Relaxed structures: I4/mmm TiAl3(001) on I4/m Nb5Se4(110)

8 cells of TiAl3(001) on 5 of Nb5Se4(110), with [120] along [1-13]; the film is strained by +2.6% and +0.9% in the plane and −0.7% along its normal. The learned potential PET-MAD placed the film on the substrate, for up to three pairs of terminations. DFT then relaxed up to 6 Å on each side of the interface, with the rest of the substrate held and the rest of the film rigid, and the same atoms of each slab alone.

The interface (72 Al, 50 Nb, 40 Se and 24 Ti atoms), relaxed in r2SCAN+rVV10:
186
Lattice="5.1664 7.0034 0 -12.055 7.0034 0 0 0 38.4" pbc="T T F"
Se -6.889 5.51 7.038
Se -3.445 5.51 7.038
Se 0 5.51 7.038
Se 3.444 5.51 7.038
Se -5.167 12.514 7.038
Nb 0 0.494 7.467
Nb -8.61 7.498 7.467
Nb -5.166 7.498 7.467
Nb -1.722 7.498 7.467
Nb 1.722 7.498 7.467
Se -1.721 2.446 7.733
Se 1.724 2.446 7.733
Se -6.887 9.45 7.733
Se -3.443 9.45 7.733
Se 0.001 9.45 7.733
Nb -5.165 4.702 8.981
Nb -1.721 4.702 8.981
Nb 1.723 4.702 8.981
Nb -6.887 11.705 8.981
Nb -3.443 11.705 8.981
Nb -10.332 6.944 9.451
Nb -6.888 6.944 9.451
Nb -3.443 6.944 9.451
Nb 0.001 6.944 9.451
Nb 3.445 6.944 9.451
Nb -3.444 2.243 9.833
Nb 0 2.243 9.833
Nb -8.61 9.246 9.833
Nb -5.166 9.246 9.833
Nb -1.722 9.246 9.833
Se -6.889 4.592 11.026
Se -3.444 4.592 11.026
Se 0 4.592 11.026
Se -8.611 11.595 11.026
Se -5.166 11.595 11.026
Nb -8.611 6.522 11.65
Nb -5.166 6.522 11.65
Nb -1.722 6.522 11.65
Nb 1.722 6.522 11.65
Nb -6.889 13.525 11.65
Se -1.722 1.567 11.777
Se -10.333 8.57 11.777
Se -6.889 8.57 11.777
Se -3.444 8.57 11.777
Se 0 8.57 11.777
Se -8.611 5.437 14.018
Se -5.166 5.437 14.018
Se -1.722 5.437 14.018
Se 1.722 5.437 14.018
Se -6.889 12.44 14.018
Nb -10.333 7.485 14.146
Nb -6.889 7.485 14.146
Nb -3.444 7.485 14.146
Nb 0 7.485 14.146
Nb 3.444 7.485 14.146
Se 0.029 2.425 14.736
Se -3.475 2.417 14.806
Se -8.607 9.405 14.802
Se -1.741 9.431 14.766
Se -5.181 9.394 14.923
Nb -3.503 4.805 15.922
Nb 0.062 4.772 15.897
Nb -6.872 4.791 15.973
Nb 3.45 4.777 15.961
Nb -5.229 11.801 15.979
Nb -0.013 0.041 16.322
Nb -1.716 7.052 16.333
Nb -8.634 7.023 16.402
Nb -5.164 7.028 16.437
Nb 1.722 7.064 16.358
Nb -1.656 2.342 16.739
Nb -10.345 9.297 16.819
Nb -0.09 9.34 16.841
Nb -6.99 9.305 16.893
Nb -3.339 9.289 16.888
Se -1.671 4.717 17.863
Se 1.712 4.734 18.015
Se -3.462 11.72 18.04
Se -5.091 4.711 18.124
Se -7.031 11.628 18.159
Nb -10.67 6.684 18.623
Nb -0.015 6.652 18.61
Nb 3.517 6.781 18.631
Se 1.731 8.771 18.603
Nb -6.848 6.553 18.727
Nb -3.262 6.612 18.673
Se -5.14 8.653 18.691
Se -0.063 1.95 18.791
Se -8.72 8.454 18.801
Se -1.664 8.814 18.967
Al -1.92 4.537 20.822
Ti 0.661 3.577 20.859
Ti -4.529 5.346 20.86
Ti -2.636 10.646 20.863
Ti -7.807 12.331 20.93
Ti -2.725 1.772 20.988
Al 1.601 6.19 21.002
Ti -9.458 7.145 21.003
Ti -1.08 7.122 21.014
Ti -6.186 8.799 20.979
Al -5.23 11.526 21.006
Al -0.088 0.837 21.055
Al -0.103 9.716 21.231
Al -6.993 6.214 21.35
Al -3.637 7.918 21.254
Al -8.763 9.796 21.272
Al -0.993 2.706 23.063
Al -3.53 3.585 23.097
Al -6.144 4.454 23.143
Al 2.421 4.527 23.113
Al -8.75 5.319 23.134
Al -0.167 5.307 23.072
Al -2.726 6.161 23.117
Al 3.326 7.079 23.105
Al 0.741 7.906 23.109
Al -10.497 8.849 23.109
Al -1.88 8.836 23.127
Al -4.442 9.747 23.096
Al -6.976 10.655 23.105
Al -6.13 13.235 23.119
Al -5.289 7.101 23.184
Al -7.871 7.997 23.164
Ti -0.128 0.982 25.208
Al -2.715 1.83 25.199
Al 0.719 3.597 25.201
Ti -1.857 4.454 25.206
Al -4.427 5.332 25.229
Ti -7.019 6.216 25.219
Ti 1.59 6.209 25.215
Al -9.605 7.104 25.218
Al -0.998 7.078 25.2
Ti -3.579 7.971 25.212
Al -6.157 8.862 25.233
Ti -8.74 9.737 25.195
Ti -0.136 9.711 25.191
Al -2.718 10.592 25.227
Ti -5.292 11.477 25.21
Al -7.872 12.361 25.213
Al -0.995 2.719 27.322
Al -3.575 3.592 27.317
Al -6.161 4.47 27.322
Al 2.45 4.47 27.322
Al -8.742 5.343 27.317
Al -0.131 5.343 27.317
Al -2.717 6.221 27.322
Al -5.297 7.094 27.317
Al 3.313 7.094 27.317
Al -7.883 7.971 27.322
Al 0.728 7.971 27.322
Al -10.464 8.845 27.317
Al -1.853 8.845 27.317
Al -4.439 9.722 27.322
Al -7.019 10.596 27.317
Al -6.161 13.224 27.322
Al -0.132 0.967 29.384
Al -1.855 4.469 29.384
Al -7.021 6.22 29.384
Al 1.59 6.22 29.384
Al -3.577 7.971 29.384
Al -8.743 9.721 29.384
Al -0.132 9.721 29.384
Al -5.299 11.472 29.384
Ti -2.714 1.841 29.456
Ti 0.73 3.592 29.456
Ti -4.437 5.343 29.456
Ti -9.603 7.093 29.456
Ti -0.992 7.093 29.456
Ti -6.159 8.844 29.456
Ti -2.714 10.595 29.456
Ti -7.881 12.346 29.456
Al -0.994 2.72 31.462
Al -3.577 3.596 31.462
Al -6.161 4.471 31.462
Al 2.45 4.471 31.462
Al -8.743 5.347 31.462
Al -0.132 5.347 31.462
Al -2.717 6.222 31.462
Al -5.299 7.098 31.462
Al 3.312 7.098 31.462
Al -7.883 7.972 31.462
Al 0.728 7.972 31.462
Al -10.465 8.849 31.462
Al -1.854 8.849 31.462
Al -4.439 9.723 31.462
Al -7.021 10.6 31.462
Al -6.161 13.225 31.462

The strained slab of I4/mmm TiAl3(001) alone (72 Al and 24 Ti atoms), relaxed in r2SCAN+rVV10:
96
Lattice="5.1664 7.0034 0 -12.055 7.0034 0 0 0 24" pbc="T T F"
Al -0.161 0.97 6.73
Al -1.883 4.473 6.731
Al -7.049 6.223 6.729
Al 1.561 6.224 6.73
Al -3.606 7.974 6.73
Al -8.772 9.725 6.731
Al -0.161 9.724 6.731
Al -5.327 11.476 6.73
Ti -2.744 1.846 6.811
Ti 0.7 3.597 6.811
Ti -4.467 5.347 6.811
Ti -9.632 7.098 6.811
Ti -1.023 7.098 6.811
Ti -6.19 8.849 6.811
Ti -2.744 10.6 6.811
Ti -7.911 12.35 6.811
Al -1.022 2.721 8.881
Al -3.605 3.596 8.884
Al -6.188 4.472 8.881
Al 2.422 4.472 8.881
Al -8.772 5.347 8.884
Al -0.161 5.347 8.884
Al -2.744 6.223 8.881
Al -5.327 7.098 8.884
Al 3.283 7.098 8.883
Al -7.91 7.973 8.882
Al 0.7 7.973 8.881
Al -10.494 8.849 8.884
Al -1.883 8.849 8.884
Al -4.466 9.724 8.881
Al -7.049 10.6 8.884
Al -6.188 13.226 8.881
Ti -0.161 0.97 11.037
Al -2.744 1.845 10.981
Al 0.7 3.596 10.981
Ti -1.883 4.472 11.037
Al -4.466 5.347 10.981
Ti -7.049 6.222 11.037
Ti 1.561 6.223 11.037
Al -9.633 7.098 10.981
Al -1.022 7.098 10.981
Ti -3.605 7.973 11.037
Al -6.188 8.849 10.981
Ti -8.772 9.724 11.037
Ti -0.161 9.724 11.037
Al -2.744 10.6 10.981
Ti -5.327 11.475 11.037
Al -7.91 12.35 10.981
Al -1.023 2.722 13.133
Al -3.604 3.596 13.127
Al -6.189 4.473 13.133
Al 2.421 4.473 13.133
Al -8.77 5.346 13.127
Al -0.159 5.346 13.127
Al -2.745 6.224 13.133
Al -5.326 7.097 13.127
Al 3.285 7.097 13.127
Al -7.912 7.975 13.133
Al 0.699 7.975 13.133
Al -10.492 8.848 13.127
Al -1.881 8.848 13.127
Al -4.467 9.726 13.133
Al -7.048 10.599 13.127
Al -6.189 13.227 13.133
Al -0.161 0.97 15.195
Al -1.883 4.472 15.195
Al -7.05 6.223 15.195
Al 1.561 6.223 15.195
Al -3.605 7.974 15.195
Al -8.772 9.725 15.195
Al -0.161 9.725 15.195
Al -5.327 11.476 15.195
Ti -2.743 1.844 15.267
Ti 0.701 3.595 15.267
Ti -4.465 5.346 15.267
Ti -9.632 7.097 15.267
Ti -1.021 7.097 15.267
Ti -6.187 8.848 15.267
Ti -2.743 10.598 15.267
Ti -7.909 12.349 15.267
Al -1.023 2.723 17.273
Al -3.605 3.599 17.272
Al -6.189 4.474 17.273
Al 2.421 4.474 17.273
Al -8.771 5.35 17.272
Al -0.161 5.35 17.272
Al -2.745 6.225 17.273
Al -5.327 7.101 17.272
Al 3.284 7.101 17.272
Al -7.911 7.976 17.273
Al 0.699 7.976 17.273
Al -10.494 8.852 17.272
Al -1.883 8.852 17.272
Al -4.467 9.727 17.273
Al -7.049 10.603 17.272
Al -6.189 13.228 17.273

The interface (72 Al, 50 Nb, 40 Se and 24 Ti atoms), relaxed in r2SCAN+rVV10:
186
Lattice="5.1664 7.0034 0 -12.055 7.0034 0 0 0 38.4" pbc="T T F"
Se -6.889 5.51 6.936
Se -3.445 5.51 6.936
Se 0 5.51 6.936
Se 3.444 5.51 6.936
Se -5.167 12.514 6.936
Nb 0 0.494 7.365
Nb -8.61 7.498 7.365
Nb -5.166 7.498 7.365
Nb -1.722 7.498 7.365
Nb 1.722 7.498 7.365
Se -1.721 2.446 7.631
Se 1.724 2.446 7.631
Se -6.887 9.45 7.631
Se -3.443 9.45 7.631
Se 0.001 9.45 7.631
Nb -5.165 4.702 8.879
Nb -1.721 4.702 8.879
Nb 1.723 4.702 8.879
Nb -6.887 11.705 8.879
Nb -3.443 11.705 8.879
Nb -10.332 6.944 9.348
Nb -6.888 6.944 9.348
Nb -3.443 6.944 9.348
Nb 0.001 6.944 9.348
Nb 3.445 6.944 9.348
Nb -3.444 2.243 9.731
Nb 0 2.243 9.731
Nb -8.61 9.246 9.731
Nb -5.166 9.246 9.731
Nb -1.722 9.246 9.731
Se -6.889 4.592 10.924
Se -3.444 4.592 10.924
Se 0 4.592 10.924
Se -8.611 11.595 10.924
Se -5.166 11.595 10.924
Nb -8.611 6.522 11.547
Nb -5.166 6.522 11.547
Nb -1.722 6.522 11.547
Nb 1.722 6.522 11.547
Nb -6.889 13.525 11.547
Se -1.722 1.567 11.675
Se -10.333 8.57 11.675
Se -6.889 8.57 11.675
Se -3.444 8.57 11.675
Se 0 8.57 11.675
Se -8.611 5.437 13.916
Se -5.166 5.437 13.916
Se -1.722 5.437 13.916
Se 1.722 5.437 13.916
Se -6.889 12.44 13.916
Nb -10.333 7.485 14.044
Nb -6.889 7.485 14.044
Nb -3.444 7.485 14.044
Nb 0 7.485 14.044
Nb 3.444 7.485 14.044
Se -3.432 2.419 14.706
Se -0.01 2.388 14.737
Se -8.63 9.435 14.688
Se -5.17 9.413 14.727
Se -1.722 9.425 14.665
Nb -6.885 4.803 15.804
Nb -3.451 4.786 15.828
Nb -0.004 4.776 15.82
Nb 3.416 4.805 15.834
Nb -5.139 11.797 15.851
Nb 0.007 0.028 16.297
Nb -1.73 7.032 16.288
Nb 1.686 7.036 16.271
Nb -8.595 7.055 16.273
Nb -5.144 7.073 16.308
Nb -10.301 9.293 16.739
Nb -6.95 9.34 16.713
Nb -3.373 9.326 16.721
Nb -0.014 9.312 16.691
Nb -1.759 2.264 16.759
Se 1.692 4.637 17.912
Se -5.149 4.74 17.855
Se -1.772 4.656 17.879
Se -3.354 11.656 17.899
Se -6.887 11.779 17.917
Nb -0.061 6.55 18.482
Nb 3.231 6.636 18.547
Nb -6.89 6.741 18.494
Nb -10.096 6.57 18.593
Se -5.123 8.709 18.599
Se 0.019 1.482 18.671
Se -1.712 8.719 18.664
Se 1.626 8.705 18.652
Se -8.63 8.774 18.727
Nb -3.421 6.591 18.813
Al -2.679 4.799 20.927
Al -5.322 5.728 20.86
Al -1.595 7.296 20.932
Al 0.015 3.996 20.987
Al 1.002 6.488 20.994
Al -7.904 6.587 21.03
Al -4.267 8.341 21.036
Al -5.99 11.876 20.986
Al -0.989 1.204 21.083
Al -3.545 2.232 21.101
Al 3.487 5.611 21.084
Al -6.962 9.151 21.093
Al -9.495 10.038 21.082
Al -0.961 10.057 21.07
Al -3.497 10.954 21.101
Al -10.4 7.452 21.165
Ti -1.772 3.095 22.926
Ti -6.927 4.82 23.008
Ti -3.467 6.559 22.971
Ti -0.052 8.295 22.979
Ti -5.203 10.023 22.995
Al 0.804 2.194 23.095
Al -4.361 3.965 23.073
Ti 1.712 4.793 23.067
Al -9.515 5.672 23.137
Al -0.87 5.67 23.075
Al -6.072 7.413 23.068
Al 2.537 7.422 23.133
Ti -8.656 8.318 23.09
Al -2.609 9.184 23.109
Al -7.765 10.937 23.105
Ti -6.925 13.564 23.08
Al -3.486 2.192 25.141
Al -2.615 4.82 25.137
Al -5.201 5.685 25.146
Al -1.761 7.431 25.14
Al -4.347 8.292 25.149
Al -0.901 1.319 25.168
Al -0.037 3.941 25.158
Al 3.413 5.684 25.173
Al -7.786 6.559 25.165
Al 0.821 6.562 25.158
Al -10.376 7.436 25.174
Al -6.92 9.179 25.168
Al -9.506 10.062 25.171
Al -0.896 10.063 25.157
Al -3.478 10.928 25.161
Al -6.059 11.805 25.18
Ti 0.826 2.183 27.255
Al -1.76 3.058 27.318
Ti -4.34 3.933 27.255
Al -6.926 4.809 27.318
Al 1.684 4.809 27.318
Ti -9.507 5.684 27.255
Ti -0.896 5.684 27.255
Al -3.482 6.56 27.318
Ti -6.063 7.435 27.255
Ti 2.548 7.435 27.255
Al -8.649 8.311 27.318
Al -0.038 8.311 27.318
Ti -2.618 9.186 27.255
Al -5.204 10.062 27.318
Ti -7.785 10.937 27.255
Al -6.926 13.563 27.318
Al -0.899 1.31 29.447
Al -2.621 4.812 29.447
Al -7.787 6.563 29.447
Al 0.823 6.563 29.447
Al -4.343 8.313 29.447
Al -9.509 10.064 29.447
Al -0.899 10.064 29.447
Al -6.065 11.815 29.447
Al -3.482 2.184 29.45
Al -0.038 3.934 29.45
Al -5.204 5.685 29.45
Al 3.407 5.685 29.45
Al -10.37 7.436 29.45
Al -1.76 7.436 29.45
Al -6.926 9.187 29.45
Al -3.482 10.938 29.45
Ti -1.761 3.058 31.477
Ti -6.927 4.809 31.477
Ti 1.684 4.809 31.477
Ti -3.483 6.56 31.477
Ti -8.649 8.311 31.477
Ti -0.039 8.311 31.477
Ti -5.205 10.062 31.477
Ti -6.927 13.563 31.477
Al 0.824 2.184 31.586
Al -4.343 3.935 31.586
Al -9.509 5.686 31.586
Al -0.899 5.686 31.586
Al -6.065 7.437 31.586
Al 2.546 7.437 31.586
Al -2.621 9.187 31.586
Al -7.787 10.938 31.586

The strained slab of I4/mmm TiAl3(001) alone (72 Al and 24 Ti atoms), relaxed in r2SCAN+rVV10:
96
Lattice="5.1664 7.0034 0 -12.055 7.0034 0 0 0 24" pbc="T T F"
Al -0.905 1.326 6.734
Al -3.489 2.201 6.735
Al -0.044 3.952 6.735
Al -2.627 4.828 6.734
Al -5.211 5.703 6.735
Al 3.4 5.703 6.735
Al -7.794 6.578 6.734
Al 0.817 6.578 6.734
Al -10.377 7.454 6.735
Al -1.767 7.454 6.735
Al -4.349 8.329 6.734
Al -6.933 9.205 6.735
Al -9.516 10.08 6.734
Al -0.905 10.08 6.734
Al -3.489 10.956 6.735
Al -6.072 11.831 6.734
Ti -1.767 3.076 8.708
Ti -6.933 4.827 8.708
Ti 1.678 4.827 8.708
Ti -3.489 6.578 8.708
Ti -8.655 8.329 8.708
Ti -0.044 8.329 8.708
Ti -5.211 10.08 8.708
Ti -6.933 13.581 8.708
Al 0.817 2.201 8.818
Al -4.35 3.952 8.818
Al -9.516 5.703 8.818
Al -0.905 5.703 8.818
Al -6.072 7.454 8.818
Al 2.539 7.454 8.818
Al -2.627 9.204 8.818
Al -7.794 10.955 8.818
Al -0.906 1.326 10.857
Al -3.489 2.201 10.851
Al -0.045 3.952 10.851
Al -2.628 4.827 10.857
Al -5.211 5.703 10.851
Al 3.399 5.703 10.851
Al -7.794 6.578 10.857
Al 0.816 6.578 10.857
Al -10.378 7.454 10.851
Al -1.767 7.454 10.851
Al -4.35 8.329 10.857
Al -6.933 9.204 10.851
Al -9.516 10.08 10.857
Al -0.906 10.08 10.857
Al -3.489 10.955 10.851
Al -6.072 11.831 10.857
Ti 0.817 2.201 12.943
Ti -4.349 3.951 12.943
Ti -9.516 5.702 12.943
Ti -0.905 5.702 12.943
Ti -6.072 7.453 12.943
Ti 2.539 7.453 12.943
Ti -2.627 9.204 12.943
Ti -7.794 10.955 12.943
Al -1.769 3.076 13.007
Al -6.935 4.827 13.007
Al 1.675 4.827 13.007
Al -3.491 6.578 13.007
Al -8.658 8.329 13.007
Al -0.047 8.329 13.007
Al -5.213 10.08 13.007
Al -6.935 13.581 13.007
Al -0.908 1.328 15.135
Al -3.491 2.202 15.139
Al -0.047 3.952 15.139
Al -2.63 4.83 15.135
Al -5.213 5.703 15.139
Al 3.398 5.703 15.139
Al -7.796 6.581 15.135
Al 0.814 6.581 15.135
Al -10.38 7.454 15.139
Al -1.769 7.454 15.139
Al -4.352 8.331 15.135
Al -6.935 9.205 15.139
Al -9.519 10.082 15.135
Al -0.908 10.082 15.135
Al -3.491 10.956 15.139
Al -6.074 11.833 15.135
Ti -1.77 3.076 17.166
Ti -6.936 4.827 17.166
Ti 1.675 4.827 17.166
Ti -3.492 6.578 17.166
Ti -8.658 8.329 17.166
Ti -0.048 8.329 17.166
Ti -5.214 10.08 17.166
Ti -6.936 13.581 17.166
Al 0.815 2.202 17.275
Al -4.352 3.953 17.275
Al -9.518 5.704 17.275
Al -0.907 5.704 17.275
Al -6.074 7.455 17.275
Al 2.537 7.455 17.275
Al -2.63 9.205 17.275
Al -7.796 10.956 17.275
